Relaxed structures from a DFT study of Hf(NEtMe)4 adsorbed on bare NiSi(010), in the setting Pnma, whose b is the shortest axis

They can include metastable forms and reference structures, such as a clean host or a free molecule. Learned potentials proposed many of the starting structures, and made any amorphous part.

A slab (C12H32HfN4Ni80Si80), relaxed in r2SCAN+rVV10 with the first 64 atoms held:
209
Lattice="15.057 0 0 -1.2938 15.0013 0 0 0 31" pbc="T T F"
Si 0.959 0.353 5
Si 8.488 0.353 5
Si 4.033 0.986 5
Si 11.562 0.986 5
Ni 6.283 1.199 5
Ni 13.811 1.199 5
Ni 0.978 2.612 5
Ni 8.506 2.612 5
Si 4.4 4.103 5
Si 11.929 4.103 5
Si -0.054 4.736 5
Si 7.474 4.736 5
Ni 2.195 4.949 5
Ni 9.724 4.949 5
Ni 4.419 6.363 5
Ni 11.947 6.363 5
Si 0.312 7.853 5
Si 7.841 7.853 5
Si 3.386 8.487 5
Si 10.915 8.487 5
Ni 5.636 8.699 5
Ni 13.165 8.699 5
Ni 0.331 10.113 5
Ni 7.859 10.113 5
Si 3.753 11.604 5
Si 11.282 11.604 5
Si -0.701 12.237 5
Si 6.827 12.237 5
Ni 1.548 12.45 5
Ni 9.077 12.45 5
Ni 3.772 13.863 5
Ni 11.3 13.863 5
Ni 2.463 1.138 6.674
Ni 9.991 1.138 6.674
Ni 4.686 2.551 6.674
Ni 12.215 2.551 6.674
Si 6.936 2.764 6.674
Si 14.464 2.764 6.674
Si 2.482 3.398 6.674
Si 10.01 3.398 6.674
Ni 5.904 4.888 6.674
Ni 13.432 4.888 6.674
Ni 0.599 6.302 6.674
Ni 8.127 6.302 6.674
Si 2.848 6.515 6.674
Si 10.377 6.515 6.674
Si 5.922 7.148 6.674
Si 13.451 7.148 6.674
Ni 1.816 8.639 6.674
Ni 9.344 8.639 6.674
Ni 4.04 10.052 6.674
Ni 11.568 10.052 6.674
Si 6.289 10.265 6.674
Si 13.818 10.265 6.674
Si 1.835 10.898 6.674
Si 9.363 10.898 6.674
Ni 5.257 12.389 6.674
Ni 12.785 12.389 6.674
Ni -0.048 13.802 6.674
Ni 7.48 13.802 6.674
Si 2.201 14.015 6.674
Si 9.73 14.015 6.674
Si 5.275 14.649 6.674
Si 12.804 14.649 6.674
Si 8.352 0.48 8.175
Si 11.691 0.867 8.186
Si 11.799 4.221 8.184
Si 0.085 4.616 8.178
Si 0.194 7.971 8.186
Si 3.538 8.368 8.185
Si 3.609 11.74 8.165
Si 6.982 12.113 8.176
Ni 13.908 1.159 8.345
Ni 2.301 4.903 8.348
Ni 3.713 13.974 8.338
Si 1.045 0.301 8.414
Si 3.962 1.082 8.427
Ni 6.217 1.296 8.365
Ni 1.075 2.56 8.372
Ni 8.448 2.713 8.35
Si 4.492 4.039 8.425
Si 7.402 4.818 8.422
Ni 9.659 5.03 8.358
Ni 4.514 6.304 8.358
Ni 11.9 6.454 8.371
Si 7.929 7.789 8.392
Si 10.875 8.56 8.381
Ni 5.764 8.656 8.41
Ni 13.11 8.79 8.387
Ni 7.958 10.054 8.407
Ni 0.264 10.212 8.377
Si -0.791 12.324 8.434
Ni 9.19 12.362 8.44
Ni 1.472 12.541 8.388
Ni 11.38 13.794 8.379
Si 11.374 11.51 8.467
Ni 9.993 1.139 9.6
Ni 12.207 2.567 9.609
Ni 13.458 4.864 9.591
Ni 0.604 6.306 9.605
Ni 1.844 8.625 9.595
Ni 4.056 10.094 9.568
Ni 5.268 12.411 9.551
Ni 7.456 13.83 9.607
Si 14.434 2.836 9.902
Si 10.085 3.37 9.895
Si 2.822 6.581 9.903
Si 13.551 7.095 9.88
Si 1.942 10.855 9.889
Si 9.671 14.105 9.892
Si 5.334 14.646 9.897
Si 6.295 10.434 9.989
Si 6.973 2.685 10.176
Si 2.411 3.447 10.174
Ni 8.115 6.372 10.205
Si 10.422 6.421 10.177
Si 5.786 7.122 10.199
Ni 9.465 8.577 10.174
Si 13.793 10.187 10.182
Ni -0.055 13.901 10.24
Si 2.249 13.98 10.16
Si 12.734 14.685 10.161
Ni 2.54 1.153 10.256
Ni 4.674 2.639 10.262
Ni 5.979 4.87 10.258
Si 9.173 10.845 10.32
Ni 12.824 12.386 10.275
Ni 11.499 10.116 10.407
Si 7.508 8.438 11.281
Ni 5.286 9.043 11.441
Ni 13.506 1.534 11.504
Ni 8.874 2.353 11.52
Ni 1.887 5.297 11.53
Ni 12.33 6.073 11.466
Ni 0.665 9.827 11.457
Si 4.023 11.27 11.536
Si -0.267 11.974 11.498
Si 6.425 12.611 11.494
Ni 8.773 12.757 11.487
Ni 4.141 13.595 11.509
Si 8.742 0.053 11.564
Si 0.658 0.716 11.638
Ni 6.614 1.004 11.619
Si 11.192 1.258 11.558
Ni 0.754 2.935 11.601
Si 12.192 3.766 11.573
Si 7.853 4.465 11.625
Ni 10.065 4.735 11.61
Si -0.418 4.957 11.573
Si 0.54 7.504 11.567
Ni 13.469 8.472 11.579
Si 2.993 8.7 11.574
Ni 1.912 12.261 11.572
Ni 11.048 14.226 11.567
Si 4.405 0.727 11.658
Si 4.088 4.457 11.672
Ni 4.148 6.685 11.651
Si 11.229 8.185 11.719
Si 10.99 11.98 11.712
Ni 7.487 10.563 12.029
H 8.711 7.205 13.129
H 12.887 10.492 13.347
H 10.06 6.126 13.376
N 10.543 8.169 13.527
N 11.214 11.768 13.615
H 13.274 12.202 13.569
H 11.64 13.834 13.655
C 9.584 7.044 13.766
Hf 9.583 10.218 13.841
C 12.613 11.391 13.903
H 7.837 13.216 13.949
H 9.951 13.421 13.944
H 7.222 8.282 14.038
H 5.726 9.188 13.983
H 12.125 6.871 14.07
N 7.467 10.401 14.087
H 5.822 11.723 14.121
H 12.543 8.577 14.174
C 10.972 13.131 14.195
C 11.744 7.858 14.358
C 6.729 9.17 14.43
C 6.723 11.526 14.714
C 7.522 12.793 14.906
H 12.791 11.244 14.966
H 8.348 6.081 15.201
C 9.167 6.803 15.206
H 11.488 7.854 15.413
H 6.905 13.545 15.403
H 6.62 9.059 15.515
H 8.403 12.614 15.524
H 8.82 7.711 15.7
H 6.361 11.186 15.694
C 11.212 13.297 15.682
H 9.974 6.374 15.8
H 11.862 9.888 15.818
N 9.762 10.179 15.892
H 10.98 14.331 15.942
H 12.249 13.114 15.965
H 10.564 12.645 16.264
C 11.062 10.021 16.536
H 7.763 10.196 16.481
C 8.74 10.12 16.939
H 11.061 9.138 17.192
H 11.328 10.884 17.156
H 8.787 9.129 17.421
H 8.797 12.189 17.625
C 8.836 11.179 18.035
H 9.742 11.086 18.634
H 7.987 11.064 18.711

A slab (C12H32HfN4Ni80Si80), relaxed in r2SCAN+rVV10 with the first 64 atoms held:
209
Lattice="15.057 0 0 -1.2938 15.0013 0 0 0 31" pbc="T T F"
Si 0.959 0.353 5
Si 8.488 0.353 5
Si 4.033 0.986 5
Si 11.562 0.986 5
Ni 6.283 1.199 5
Ni 13.811 1.199 5
Ni 0.978 2.612 5
Ni 8.506 2.612 5
Si 4.4 4.103 5
Si 11.929 4.103 5
Si -0.054 4.736 5
Si 7.474 4.736 5
Ni 2.195 4.949 5
Ni 9.724 4.949 5
Ni 4.419 6.363 5
Ni 11.947 6.363 5
Si 0.312 7.853 5
Si 7.841 7.853 5
Si 3.386 8.487 5
Si 10.915 8.487 5
Ni 5.636 8.699 5
Ni 13.165 8.699 5
Ni 0.331 10.113 5
Ni 7.859 10.113 5
Si 3.753 11.604 5
Si 11.282 11.604 5
Si -0.701 12.237 5
Si 6.827 12.237 5
Ni 1.548 12.45 5
Ni 9.077 12.45 5
Ni 3.772 13.863 5
Ni 11.3 13.863 5
Ni 2.463 1.138 6.674
Ni 9.991 1.138 6.674
Ni 4.686 2.551 6.674
Ni 12.215 2.551 6.674
Si 6.936 2.764 6.674
Si 14.464 2.764 6.674
Si 2.482 3.398 6.674
Si 10.01 3.398 6.674
Ni 5.904 4.888 6.674
Ni 13.432 4.888 6.674
Ni 0.599 6.302 6.674
Ni 8.127 6.302 6.674
Si 2.848 6.515 6.674
Si 10.377 6.515 6.674
Si 5.922 7.148 6.674
Si 13.451 7.148 6.674
Ni 1.816 8.639 6.674
Ni 9.344 8.639 6.674
Ni 4.04 10.052 6.674
Ni 11.568 10.052 6.674
Si 6.289 10.265 6.674
Si 13.818 10.265 6.674
Si 1.835 10.898 6.674
Si 9.363 10.898 6.674
Ni 5.257 12.389 6.674
Ni 12.785 12.389 6.674
Ni -0.048 13.802 6.674
Ni 7.48 13.802 6.674
Si 2.201 14.015 6.674
Si 9.73 14.015 6.674
Si 5.275 14.649 6.674
Si 12.804 14.649 6.674
Si 8.346 0.489 8.168
Si 11.702 0.876 8.176
Si 11.816 4.221 8.191
Si 0.068 4.622 8.191
Si 0.178 7.966 8.191
Si 3.539 8.376 8.188
Si 3.621 11.72 8.178
Si 6.968 12.103 8.18
Ni 13.919 1.157 8.346
Ni 6.208 1.288 8.349
Ni 3.714 13.957 8.341
Si 1.055 0.295 8.424
Si 3.956 1.068 8.422
Ni 1.067 2.562 8.365
Ni 8.446 2.721 8.373
Si 4.481 4.047 8.418
Si 7.414 4.83 8.409
Ni 2.287 4.904 8.351
Ni 9.671 5.035 8.381
Ni 4.515 6.314 8.383
Ni 11.893 6.454 8.355
Si 7.948 7.79 8.431
Ni 5.77 8.658 8.409
Ni 13.092 8.777 8.369
Ni 7.955 10.053 8.383
Ni 0.275 10.203 8.358
Si 11.364 11.534 8.413
Si -0.761 12.314 8.414
Ni 9.182 12.378 8.412
Ni 1.49 12.534 8.376
Ni 11.389 13.805 8.382
Si 10.821 8.565 8.452
Ni 10.001 1.141 9.584
Ni 12.225 2.563 9.616
Ni 13.455 4.877 9.632
Ni 0.585 6.313 9.621
Ni 1.833 8.632 9.591
Ni 4.069 10.078 9.607
Ni 5.272 12.382 9.572
Ni 7.449 13.832 9.571
Si 14.444 2.834 9.915
Si 10.123 3.363 9.897
Si 2.798 6.587 9.893
Si 13.524 7.115 9.914
Si 1.933 10.858 9.894
Si 9.671 14.126 9.874
Si 5.326 14.628 9.889
Si 6.326 10.37 10.004
Ni 4.656 2.619 10.238
Si 6.925 2.629 10.168
Si 2.388 3.424 10.17
Ni 5.969 4.892 10.213
Si 10.437 6.429 10.186
Si 5.896 7.204 10.204
Ni 11.537 10.098 10.231
Si 13.837 10.172 10.175
Ni 12.87 12.389 10.229
Si 2.252 13.962 10.164
Si 12.765 14.695 10.158
Ni 2.538 1.134 10.258
Ni 8.123 6.381 10.259
Si 9.098 10.818 10.283
Ni -0.046 13.881 10.253
Ni 9.416 8.572 10.353
Si 7.924 4.413 11.441
Si 10.931 12.002 11.395
Ni 8.742 12.792 11.423
Si 8.735 0.016 11.547
Ni 13.516 1.53 11.522
Ni 8.87 2.317 11.477
Ni 1.892 5.289 11.52
Ni 12.327 6.072 11.538
Si 3.044 8.709 11.523
Ni 0.696 9.842 11.497
Si 6.416 12.562 11.506
Ni 4.14 13.58 11.519
Ni 6.613 0.964 11.633
Si 11.205 1.214 11.555
Ni 0.752 2.926 11.626
Si 12.223 3.746 11.593
Si 4.085 4.457 11.602
Ni 10.106 4.725 11.616
Si -0.406 4.953 11.595
Ni 4.204 6.678 11.569
Si 0.584 7.516 11.581
Ni 13.525 8.486 11.624
Ni 5.336 9.069 11.56
Si 3.981 11.259 11.554
Si -0.315 11.96 11.604
Ni 1.88 12.259 11.58
Ni 11.078 14.195 11.556
Si 0.667 0.703 11.662
Si 4.4 0.711 11.673
Si 11.332 8.198 11.652
Si 7.509 8.176 11.833
Ni 7.488 10.532 12
H 6.863 5.456 13.154
H 5.56 6.587 13.399
H 9.107 6.078 13.582
N 7.474 7.427 13.582
H 9.762 9.652 13.664
H 10.077 11.378 13.694
C 6.54 6.293 13.797
H 9.561 7.758 13.843
H 8.416 12.942 13.906
N 8.059 10.871 14.003
C 8.805 7.012 14.078
H 3.144 8.443 14.236
C 9.487 10.579 14.164
H 4.74 12.536 14.252
H 6.773 12.504 14.293
Hf 6.618 9.387 14.442
H 2.942 10.849 14.456
C 7.81 12.244 14.504
H 4.603 7.643 14.802
N 4.676 9.762 14.882
C 3.952 8.507 14.978
C 6.425 5.774 15.22
H 8.781 6.85 15.154
H 9.788 10.533 15.212
C 3.763 10.851 15.194
C 4.389 12.226 15.239
H 5.575 5.089 15.261
H 7.311 5.213 15.517
H 3.648 12.962 15.556
H 6.266 6.572 15.947
H 5.222 12.265 15.947
H 3.507 8.377 15.975
C 8.104 12.449 15.984
H 9.264 8.825 16.073
H 3.292 10.632 16.166
H 9.17 12.389 16.207
H 7.766 13.445 16.276
N 7.175 8.953 16.375
H 7.582 11.714 16.599
C 8.533 8.824 16.878
H 5.248 8.518 17.087
H 8.657 7.881 17.431
C 6.227 8.789 17.48
H 8.804 9.639 17.562
H 5.643 10.848 17.777
H 6.556 7.943 18.103
C 6.068 10.026 18.356
H 7.02 10.358 18.774
H 5.395 9.816 19.191

The free adsorbate (C12H32HfN4), relaxed in r2SCAN+rVV10:
49
C12H32HfN4
Hf -0.08 -0.17 -0.195
C 2.438 2.854 0.587
C 1.083 2.659 -0.087
N 0.973 1.436 -0.863
C 1.702 1.48 -2.114
H 2.643 2.017 1.258
H 3.244 2.91 -0.145
H 2.454 3.777 1.171
H 0.863 3.527 -0.73
H 0.305 2.654 0.687
H 1.552 0.551 -2.671
H 1.355 2.308 -2.75
H 2.785 1.605 -1.977
C -0.056 1.557 3.577
C -0.81 0.597 2.659
N 0.043 -0.256 1.846
C 0.804 -1.21 2.625
H 0.631 2.181 3.002
H 0.525 1.018 4.326
H -0.754 2.208 4.107
H -1.488 -0.022 3.272
H -1.457 1.179 1.989
H 1.563 -0.738 3.261
H 1.323 -1.909 1.965
H 0.151 -1.804 3.284
C -2.163 2.051 -2.068
C -2.912 0.899 -1.425
N -2.042 -0.005 -0.707
C -2.785 -1.103 -0.11
H -1.412 1.684 -2.77
H -1.647 2.652 -1.317
H -2.854 2.697 -2.61
H -3.683 1.297 -0.744
H -3.462 0.343 -2.202
H -2.116 -1.775 0.447
H -3.295 -1.716 -0.869
H -3.546 -0.75 0.602
C 0.026 -4.266 -1.017
C 0.058 -2.932 -1.76
N 0.688 -1.857 -1.019
C 2.123 -2.008 -0.861
H -0.493 -5.023 -1.608
H -0.494 -4.158 -0.063
H 1.031 -4.638 -0.814
H -0.967 -2.628 -1.995
H 0.572 -3.07 -2.725
H 2.628 -2.114 -1.833
H 2.405 -2.87 -0.243
H 2.548 -1.119 -0.376

A slab (C12H32HfN4Ni80Si80), relaxed in rev-vdW-DF2 with the first 64 atoms held:
209
Lattice="15.1925 0 0 -1.3054 15.1363 0 0 0 31.279" pbc="T T F"
Si 0.968 0.356 5.045
Si 8.564 0.356 5.045
Si 4.069 0.995 5.045
Si 11.666 0.995 5.045
Ni 6.34 1.21 5.045
Ni 13.935 1.21 5.045
Ni 0.987 2.635 5.045
Ni 8.583 2.635 5.045
Si 4.44 4.14 5.045
Si 12.036 4.14 5.045
Si -0.054 4.779 5.045
Si 7.541 4.779 5.045
Ni 2.215 4.993 5.045
Ni 9.812 4.993 5.045
Ni 4.459 6.42 5.045
Ni 12.055 6.42 5.045
Si 0.315 7.924 5.045
Si 7.912 7.924 5.045
Si 3.417 8.563 5.045
Si 11.013 8.563 5.045
Ni 5.687 8.777 5.045
Ni 13.284 8.777 5.045
Ni 0.334 10.204 5.045
Ni 7.93 10.204 5.045
Si 3.787 11.708 5.045
Si 11.383 11.708 5.045
Si -0.707 12.347 5.045
Si 6.888 12.347 5.045
Ni 1.562 12.562 5.045
Ni 9.159 12.562 5.045
Ni 3.806 13.988 5.045
Ni 11.402 13.988 5.045
Ni 2.485 1.148 6.734
Ni 10.081 1.148 6.734
Ni 4.728 2.574 6.734
Ni 12.325 2.574 6.734
Si 6.998 2.789 6.734
Si 14.594 2.789 6.734
Si 2.504 3.429 6.734
Si 10.1 3.429 6.734
Ni 5.957 4.932 6.734
Ni 13.553 4.932 6.734
Ni 0.604 6.359 6.734
Ni 8.2 6.359 6.734
Si 2.874 6.574 6.734
Si 10.47 6.574 6.734
Si 5.975 7.212 6.734
Si 13.572 7.212 6.734
Ni 1.832 8.717 6.734
Ni 9.428 8.717 6.734
Ni 4.076 10.143 6.734
Ni 11.672 10.143 6.734
Si 6.346 10.357 6.734
Si 13.942 10.357 6.734
Si 1.851 10.996 6.734
Si 9.447 10.996 6.734
Ni 5.304 12.5 6.734
Ni 12.9 12.5 6.734
Ni -0.048 13.926 6.734
Ni 7.547 13.926 6.734
Si 2.221 14.141 6.734
Si 9.818 14.141 6.734
Si 5.323 14.781 6.734
Si 12.919 14.781 6.734
Si 8.448 0.477 8.26
Si 11.792 0.894 8.268
Si 11.922 4.261 8.267
Si 0.082 4.676 8.26
Si 0.213 8.041 8.27
Si 3.562 8.463 8.268
Si 3.661 11.837 8.25
Si 7.041 12.242 8.258
Ni 14.033 1.171 8.412
Ni 6.284 1.3 8.435
Ni 1.08 2.592 8.441
Ni 8.525 2.734 8.418
Ni 2.321 4.945 8.421
Ni 9.753 5.075 8.43
Ni 4.544 6.367 8.419
Ni 0.272 10.302 8.441
Ni 11.481 13.927 8.449
Ni 3.75 14.094 8.408
Si 1.067 0.317 8.485
Si 4.012 1.099 8.496
Si 4.542 4.085 8.495
Si 7.481 4.87 8.49
Ni 11.997 6.519 8.451
Si 8.011 7.877 8.466
Ni 5.812 8.736 8.472
Si 10.969 8.661 8.474
Ni 13.231 8.867 8.461
Ni 8.026 10.156 8.463
Si 11.489 11.627 8.54
Si -0.782 12.445 8.504
Ni 9.272 12.48 8.501
Ni 1.498 12.647 8.457
Ni 10.086 1.147 9.713
Ni 12.312 2.596 9.718
Ni 13.584 4.905 9.702
Ni 0.607 6.367 9.715
Ni 1.867 8.697 9.711
Ni 4.094 10.185 9.688
Ni 5.324 12.512 9.662
Ni 7.524 13.957 9.729
Si 14.561 2.846 9.982
Si 10.159 3.396 9.975
Si 2.846 6.624 9.986
Si 13.661 7.156 9.962
Si 1.947 10.946 9.973
Si 9.758 14.221 9.97
Si 5.367 14.767 9.981
Si 6.361 10.489 10.071
Si 2.277 14.097 10.243
Si 12.86 14.819 10.234
Ni 2.567 1.16 10.332
Ni 4.721 2.656 10.336
Si 7.039 2.714 10.253
Si 2.435 3.47 10.256
Ni 6.03 4.912 10.327
Ni 8.187 6.429 10.289
Si 10.505 6.489 10.268
Si 5.825 7.181 10.258
Ni 9.529 8.68 10.296
Si 13.93 10.28 10.259
Ni -0.046 14.025 10.315
Si 9.285 10.961 10.367
Ni 12.95 12.5 10.358
Ni 11.616 10.208 10.487
Si 7.569 8.407 11.458
Ni 13.647 1.529 11.609
Ni 8.935 2.393 11.629
Ni 1.923 5.322 11.634
Ni 12.424 6.138 11.57
Ni 5.352 9.095 11.552
Ni 0.66 9.929 11.57
Si -0.284 12.102 11.617
Si 6.529 12.656 11.597
Ni 8.889 12.85 11.591
Ni 4.173 13.719 11.623
Ni 11.168 14.339 11.643
Si 8.774 0.075 11.692
Ni 6.644 1.027 11.703
Si 11.313 1.236 11.684
Ni 0.769 2.94 11.691
Si 12.265 3.813 11.697
Si 7.897 4.527 11.743
Ni 10.13 4.785 11.697
Si -0.402 4.972 11.696
Ni 4.198 6.716 11.744
Si 0.518 7.587 11.691
Ni 13.578 8.559 11.669
Si 3.039 8.741 11.708
Si 4.025 11.377 11.67
Ni 1.914 12.376 11.666
Si 0.689 0.701 11.752
Si 4.423 0.746 11.771
Si 4.151 4.47 11.78
Si 11.326 8.277 11.828
Si 11.12 12.08 11.819
Ni 7.639 10.587 12.092
H 8.81 7.299 13.273
H 13.01 10.544 13.44
H 10.161 6.195 13.485
N 10.663 8.242 13.668
N 11.363 11.861 13.737
H 13.442 12.256 13.671
H 11.832 13.926 13.764
C 9.696 7.119 13.902
Hf 9.723 10.304 13.97
C 12.758 11.452 14.009
H 8.031 13.294 13.995
H 5.826 9.296 14.091
H 10.128 13.546 14.072
H 12.251 6.923 14.181
H 7.316 8.359 14.191
N 7.596 10.486 14.195
H 5.962 11.84 14.18
H 12.684 8.637 14.286
C 11.151 13.234 14.318
C 11.877 7.918 14.482
C 6.83 9.272 14.556
C 6.862 11.64 14.79
C 7.677 12.905 14.964
H 12.95 11.292 15.077
H 8.469 6.121 15.338
C 9.29 6.855 15.346
H 7.052 13.691 15.415
H 11.638 7.908 15.55
H 8.543 12.737 15.621
H 6.7 9.188 15.65
H 6.482 11.326 15.781
C 11.408 13.404 15.807
H 10.109 6.42 15.935
H 8.936 7.76 15.859
H 11.999 9.97 15.967
N 9.889 10.273 16.035
H 12.45 13.192 16.087
H 11.21 14.457 16.061
H 10.74 12.776 16.407
H 7.873 10.299 16.611
C 11.189 10.102 16.687
C 8.856 10.23 17.078
H 11.179 9.206 17.34
H 11.457 10.963 17.322
H 8.901 9.24 17.58
H 8.904 12.322 17.731
C 8.943 11.312 18.162
H 8.082 11.205 18.839
H 9.851 11.231 18.774

A slab (C12H32HfN4Ni80Si80), relaxed in vdW-DF2 with the first 64 atoms held:
209
Lattice="15.6532 0 0 -1.345 15.5953 0 0 0 32.2276" pbc="T T F"
Si 0.997 0.367 5.198
Si 8.824 0.367 5.198
Si 4.193 1.025 5.198
Si 12.02 1.025 5.198
Ni 6.532 1.247 5.198
Ni 14.358 1.247 5.198
Ni 1.017 2.715 5.198
Ni 8.843 2.715 5.198
Si 4.574 4.266 5.198
Si 12.401 4.266 5.198
Si -0.056 4.923 5.198
Si 7.77 4.923 5.198
Ni 2.282 5.145 5.198
Ni 10.109 5.145 5.198
Ni 4.594 6.615 5.198
Ni 12.42 6.615 5.198
Si 0.324 8.164 5.198
Si 8.151 8.164 5.198
Si 3.52 8.823 5.198
Si 11.347 8.823 5.198
Ni 5.859 9.043 5.198
Ni 13.686 9.043 5.198
Ni 0.344 10.514 5.198
Ni 8.17 10.514 5.198
Si 3.902 12.063 5.198
Si 11.729 12.063 5.198
Si -0.729 12.722 5.198
Si 7.097 12.722 5.198
Ni 1.609 12.943 5.198
Ni 9.436 12.943 5.198
Ni 3.921 14.412 5.198
Ni 11.748 14.412 5.198
Ni 2.56 1.183 6.938
Ni 10.387 1.183 6.938
Ni 4.872 2.652 6.938
Ni 12.699 2.652 6.938
Si 7.211 2.873 6.938
Si 15.037 2.873 6.938
Si 2.58 3.533 6.938
Si 10.406 3.533 6.938
Ni 6.138 5.082 6.938
Ni 13.964 5.082 6.938
Ni 0.623 6.552 6.938
Ni 8.449 6.552 6.938
Si 2.961 6.773 6.938
Si 10.788 6.773 6.938
Si 6.157 7.431 6.938
Si 13.984 7.431 6.938
Ni 1.888 8.981 6.938
Ni 9.714 8.981 6.938
Ni 4.2 10.45 6.938
Ni 12.026 10.45 6.938
Si 6.538 10.672 6.938
Si 14.365 10.672 6.938
Si 1.908 11.33 6.938
Si 9.734 11.33 6.938
Ni 5.465 12.88 6.938
Ni 13.291 12.88 6.938
Ni -0.05 14.349 6.938
Ni 7.776 14.349 6.938
Si 2.288 14.57 6.938
Si 10.115 14.57 6.938
Si 5.484 15.229 6.938
Si 13.311 15.229 6.938
Si 1.017 0.407 8.643
Si 8.816 0.418 8.626
Si 4.228 1.049 8.65
Si 12.066 1.021 8.627
Ni 14.386 1.218 8.646
Si 4.591 4.295 8.646
Si 12.397 4.328 8.623
Si 0.001 4.917 8.624
Si 7.796 4.938 8.645
Ni 10.113 5.133 8.647
Ni 4.579 6.621 8.644
Si 0.339 8.213 8.63
Si 8.179 8.208 8.643
Si 3.576 8.822 8.622
Si 3.888 12.109 8.625
Si 7.161 12.733 8.618
Ni 3.892 14.439 8.648
Ni 6.545 1.236 8.655
Ni 1.007 2.727 8.654
Ni 8.808 2.743 8.656
Ni 2.317 5.113 8.661
Ni 12.38 6.654 8.704
Si 11.372 8.883 8.7
Ni 5.89 9.018 8.663
Ni 13.697 9.025 8.678
Ni 0.3 10.542 8.671
Ni 8.159 10.524 8.661
Si 11.786 12.056 8.747
Si -0.727 12.744 8.687
Ni 1.611 12.923 8.665
Ni 9.479 12.897 8.696
Ni 11.726 14.404 8.687
Ni 10.417 1.186 10.326
Ni 12.686 2.706 10.303
Ni 14.039 5.047 10.339
Ni 0.641 6.581 10.318
Si 14.079 7.363 10.333
Ni 1.962 8.954 10.329
Ni 4.188 10.501 10.339
Ni 5.51 12.891 10.278
Si 10.036 14.632 10.349
Ni 2.632 1.173 10.406
Ni 4.852 2.716 10.402
Si 7.162 2.885 10.404
Si 14.999 2.886 10.363
Si 2.597 3.489 10.404
Si 10.427 3.48 10.351
Ni 6.19 5.061 10.388
Ni 8.409 6.612 10.379
Si 2.937 6.78 10.374
Si 10.704 6.774 10.396
Si 6.117 7.367 10.39
Si 6.481 10.713 10.359
Si 14.296 10.669 10.409
Si 1.971 11.275 10.353
Si 9.746 11.272 10.397
Ni -0.047 14.424 10.391
Ni 7.747 14.415 10.358
Si 2.269 14.598 10.387
Si 5.499 15.201 10.368
Si 13.349 15.19 10.379
Ni 9.805 8.962 10.524
Ni 13.348 12.853 10.544
Ni 11.972 10.55 10.732
Ni 12.472 6.586 11.776
Ni 0.4 10.489 11.845
Ni 11.696 14.555 11.842
Ni 6.58 1.235 11.928
Ni 14.368 1.264 11.886
Ni 8.856 2.743 11.911
Ni 0.996 2.771 11.917
Ni 10.156 5.104 11.894
Ni 2.308 5.157 11.921
Si 7.962 8.336 11.91
Ni 13.795 8.979 11.88
Ni 5.809 9.079 11.88
Ni 8.148 10.606 11.918
Ni 1.762 12.926 11.897
Ni 9.444 12.971 11.88
Ni 3.951 14.435 11.917
Si 12.345 4.302 12.038
Ni 4.561 6.655 11.955
Si -0.461 12.642 11.95
Si 7.133 12.694 11.992
Si 0.913 0.488 12.085
Si 8.765 0.451 12.073
Si 4.307 0.95 12.088
Si 12.063 1.058 12.073
Si 4.497 4.361 12.094
Si 0.026 4.883 12.064
Si 7.87 4.851 12.07
Si 0.314 8.183 12.078
Si 3.544 8.752 12.088
Si 3.942 12.123 12.083
Si 11.529 8.664 12.198
Si 11.627 12.314 12.293
H 10.408 6.562 14.009
H 13.561 10.717 14.011
H 9.103 7.724 14.073
N 11.035 8.576 14.298
N 11.989 12.139 14.332
H 14.11 12.367 14.281
H 12.655 14.161 14.326
C 10.045 7.446 14.547
H 12.631 7.165 14.555
C 13.375 11.618 14.593
H 8.878 13.755 14.591
H 13.14 8.84 14.701
H 6.624 9.955 14.709
H 10.947 13.968 14.654
H 6.813 12.372 14.834
C 12.339 8.145 14.943
C 11.927 13.564 14.888
Hf 10.37 10.648 14.956
H 7.954 8.93 15.223
N 8.38 11.031 15.275
C 7.455 9.877 15.419
H 13.544 11.418 15.65
C 7.624 12.272 15.571
C 8.454 13.556 15.578
H 7.812 14.404 15.828
H 8.969 6.338 16.035
C 9.794 7.054 16.017
H 12.228 8.078 16.023
H 9.257 13.517 16.319
H 7.041 9.839 16.435
C 12.216 13.718 16.391
H 10.66 6.565 16.464
H 9.521 7.906 16.643
H 7.138 12.146 16.551
H 13.245 13.454 16.643
H 12.075 14.769 16.654
H 12.879 10.043 16.826
N 10.787 10.471 16.988
H 11.543 13.119 17.004
C 12.125 10.231 17.584
H 8.778 10.427 17.642
C 9.769 10.494 18.081
H 12.096 9.354 18.245
H 12.465 11.086 18.18
H 9.621 12.649 18.424
H 9.91 9.595 18.7
C 9.818 11.739 18.993
H 10.781 11.849 19.495
H 9.05 11.652 19.766
